Relaxed surfaces of Tm3MgIr4 (R-3m)

Miller indices refer to the conventional cell with roughly a = 4.7 Å, c = 22.9 Å. A slab's termination, or an adsorbate's site, needn't be the most stable one. Unless it was free, the lattice is the bulk crystal's, which may come from another functional.

A (01-18) slab (20 Ir, 5 Mg and 15 Tm atoms), relaxed in r2SCAN:
40
Lattice="4.6608 0 0 0 13.1772 0 0 0 24.754" pbc="T T F"
Tm 0 3.195 7.56
Tm 0 6.598 7.576
Tm 0 9.97 7.665
Mg 0 13.156 7.74
Ir 2.33 4.939 7.816
Ir 2.33 1.462 7.873
Ir 2.33 8.288 7.884
Ir 2.33 11.645 7.917
Ir 0 1.686 10.036
Tm 2.33 3.315 10.012
Ir 0 4.966 9.98
Ir 0 8.247 9.966
Mg 2.33 9.876 10.038
Tm 2.33 6.641 10.067
Ir 0 11.452 10.051
Tm 2.33 13.13 10.073
Tm 0 9.766 12.312
Ir 2.33 1.705 12.394
Tm 0 3.389 12.442
Ir 2.33 4.963 12.381
Mg 0 6.578 12.377
Ir 2.33 8.192 12.373
Ir 2.33 11.45 12.36
Tm 0 13.166 12.377
Tm 2.33 0.026 14.681
Ir 0 1.703 14.703
Mg 2.33 3.28 14.716
Tm 2.33 6.515 14.687
Tm 2.33 9.841 14.742
Ir 0 11.469 14.718
Ir 0 4.909 14.788
Ir 0 8.189 14.774
Ir 2.33 1.511 16.837
Ir 2.33 4.867 16.87
Ir 2.33 8.216 16.938
Ir 2.33 11.694 16.881
Mg 0 -0.001 17.014
Tm 0 3.185 17.089
Tm 0 6.557 17.178
Tm 0 9.961 17.194

A (11-20) slab (20 Ir, 5 Mg and 15 Tm atoms), relaxed in r2SCAN:
40
Lattice="8.0638 0 0 -2.6938 7.6099 0 0 0 24.6215" pbc="T T F"
Tm 0 0 7.544
Tm 5.272 1.904 7.569
Mg 2.685 3.805 7.642
Tm 0.098 5.706 7.569
Ir 2.622 0.958 7.82
Ir 0.041 2.794 7.781
Ir 5.329 4.816 7.781
Ir 2.748 6.652 7.82
Ir 6.669 0.95 9.93
Ir -1.299 6.66 9.93
Mg 4.032 0 9.969
Tm 1.4 1.932 10.002
Ir 4.042 2.821 9.975
Tm -1.347 3.805 9.952
Ir 1.327 4.789 9.975
Tm 3.97 5.678 10.002
Tm 0 0 12.311
Ir 2.703 0.937 12.311
Tm 5.303 1.876 12.311
Ir 0.001 2.863 12.311
Mg 2.685 3.805 12.311
Ir 5.369 4.747 12.311
Tm 0.067 5.734 12.311
Ir 2.667 6.673 12.311
Tm 1.4 1.932 14.619
Ir 4.042 2.821 14.646
Ir 1.327 4.789 14.646
Tm 3.97 5.678 14.619
Mg 4.032 0 14.653
Ir 6.669 0.95 14.692
Tm -1.347 3.805 14.67
Ir -1.299 6.66 14.692
Ir 2.622 0.958 16.802
Ir 0.041 2.794 16.84
Ir 5.329 4.816 16.84
Ir 2.748 6.652 16.802
Mg 2.685 3.805 16.98
Tm 0 0 17.077
Tm 5.272 1.904 17.052
Tm 0.098 5.706 17.052

A (01-12) slab (24 Ir, 6 Mg and 18 Tm atoms), relaxed in r2SCAN with the first 16 atoms held:
48
Lattice="9.3138 0 0 4.6492 8.0704 0 0 0 25.7701" pbc="T T F"
Ir 6.979 4.034 11.463
Ir 11.617 4.023 11.455
Ir 9.285 8.058 11.455
Ir 13.96 8.069 11.463
Tm 2.251 1.301 12.384
Tm 7.048 1.382 12.441
Tm 9.232 5.336 12.384
Tm 4.715 5.417 12.441
Ir 4.663 2.695 13.37
Ir 9.301 2.684 13.363
Ir 6.969 6.719 13.363
Ir 11.645 6.73 13.37
Mg 6.974 4.031 14.315
Tm 11.631 4.031 14.315
Tm 9.298 8.066 14.315
Mg 13.955 8.066 14.315
Tm 10.765 7.451 7.431
Ir 3.457 5.515 7.454
Tm 5.338 7.349 7.814
Ir 4.553 3.147 7.974
Ir 8.839 1.634 8.466
Tm 11.098 3.745 8.545
Tm 7.287 3.987 8.631
Ir 4.044 0.545 8.829
Ir 1.763 1.097 9.52
Ir 6.628 1.158 9.456
Ir 9.319 6.024 9.458
Ir 4.954 5.246 9.561
Tm 11.835 6.652 10.333
Tm 4.547 2.678 10.567
Mg 6.965 6.716 10.563
Mg 9.222 2.737 10.756
Ir 6.96 1.347 15.237
Ir 4.632 5.379 15.227
Ir 2.288 1.342 15.275
Ir 9.282 5.372 15.267
Tm 9.217 2.657 16.186
Tm 6.883 6.69 16.174
Tm 4.705 2.732 16.285
Tm 11.688 6.77 16.283
Ir 9.332 0.033 17.082
Ir 11.572 4.025 17.111
Ir 7.009 4.079 17.082
Ir 9.228 8.058 17.116
Mg 6.997 1.367 18.037
Mg 4.66 5.403 18.032
Tm 2.265 1.332 18.077
Tm 9.242 5.377 18.074

A (0001) slab (16 Ir, 4 Mg and 12 Tm atoms), relaxed in r2SCAN with the first 14 atoms held:
32
Lattice="4.6608 0 0 0 8.0727 0 0 0 30.5031" pbc="T T F"
Mg 0 2.691 12.42
Mg 2.33 6.727 12.42
Ir 0 0 13.367
Ir 2.33 4.036 13.367
Tm 2.33 1.345 14.235
Tm 0 5.382 14.235
Ir 0 2.691 15.252
Ir 2.33 6.727 15.252
Tm 0 0 16.221
Tm 2.33 4.036 16.221
Ir 2.33 1.345 17.191
Ir 0 5.382 17.191
Tm 0 2.691 18.207
Tm 2.33 6.727 18.207
Ir 0 0.003 8.095
Tm 2.33 1.401 8.565
Tm 0 5.372 8.584
Ir 0 2.715 9.625
Ir 2.33 6.715 9.599
Tm 2.33 4.039 10.587
Tm 0 0.01 10.664
Ir 0 5.368 11.437
Ir 2.33 1.365 11.482
Ir 2.33 4.058 19.143
Ir 0 8.051 19.093
Mg 2.33 1.361 19.872
Mg 0 5.364 20.041
Ir 2.33 6.759 20.912
Ir 0 2.67 20.968
Tm 2.33 4.069 21.89
Tm 0 8.03 21.909
Ir 2.33 1.394 22.345

A (01-15) slab (32 Ir, 8 Mg and 24 Tm atoms), relaxed in r2SCAN with the first 22 atoms held:
64
Lattice="9.3215 0 0 2.3304 10.1508 0 0 0 27.3906" pbc="T T F"
Tm 4.661 7.522 11.866
Tm 9.322 7.522 11.866
Ir 2.33 5.869 12.199
Ir 6.991 5.869 12.199
Tm 4.661 4.252 12.564
Tm 9.322 4.252 12.564
Ir 2.33 2.634 12.929
Ir 6.991 2.634 12.929
Tm 4.661 0.981 13.263
Tm 9.322 0.981 13.263
Ir 4.661 9.59 13.695
Ir 9.322 9.59 13.695
Mg 2.33 7.99 14.076
Mg 6.991 7.99 14.076
Ir 4.661 6.389 14.456
Ir 9.322 6.389 14.456
Tm 2.33 4.848 14.888
Tm 6.991 4.848 14.888
Ir 4.661 3.194 15.222
Ir 9.322 3.194 15.222
Tm 2.33 1.577 15.587
Tm 6.991 1.577 15.587
Ir 6.947 4.142 7.887
Mg 4.495 3.218 8.115
Mg 9.437 3.248 8.138
Ir 6.965 1.696 8.629
Tm 9.279 0.009 8.729
Ir 2.344 1.542 8.699
Tm 7.023 10.136 8.715
Ir 9.326 8.582 9.332
Tm 6.993 6.819 9.365
Tm 2.336 6.863 9.397
Ir 4.66 8.566 9.359
Ir 4.636 5.31 9.929
Ir 9.359 5.336 9.946
Tm 2.328 3.66 10.291
Tm 6.997 3.677 10.396
Ir 4.658 2.007 10.685
Ir 9.324 2.02 10.679
Mg 2.329 0.481 11.113
Mg 6.99 0.485 11.071
Ir 2.331 9.049 11.374
Ir 6.99 9.038 11.375
Ir 2.33 10.135 16.013
Ir 6.991 10.129 16.008
Tm 4.655 8.495 16.294
Tm 9.327 8.5 16.287
Ir 6.999 6.947 16.746
Ir 2.317 6.937 16.771
Mg 4.656 5.34 16.931
Mg 9.317 5.337 16.987
Ir 2.325 3.737 17.44
Ir 6.99 3.75 17.428
Tm 4.663 2.244 18.039
Tm 9.317 2.246 18.002
Ir 2.324 0.486 18.12
Ir 6.995 0.494 18.115
Tm 2.372 9.057 18.731
Tm 6.951 9.066 18.739
Ir 4.682 7.296 18.771
Ir 9.299 7.429 18.775
Tm 2.074 5.683 19.281
Tm 7.215 5.699 19.284
Ir 4.638 4.876 19.419
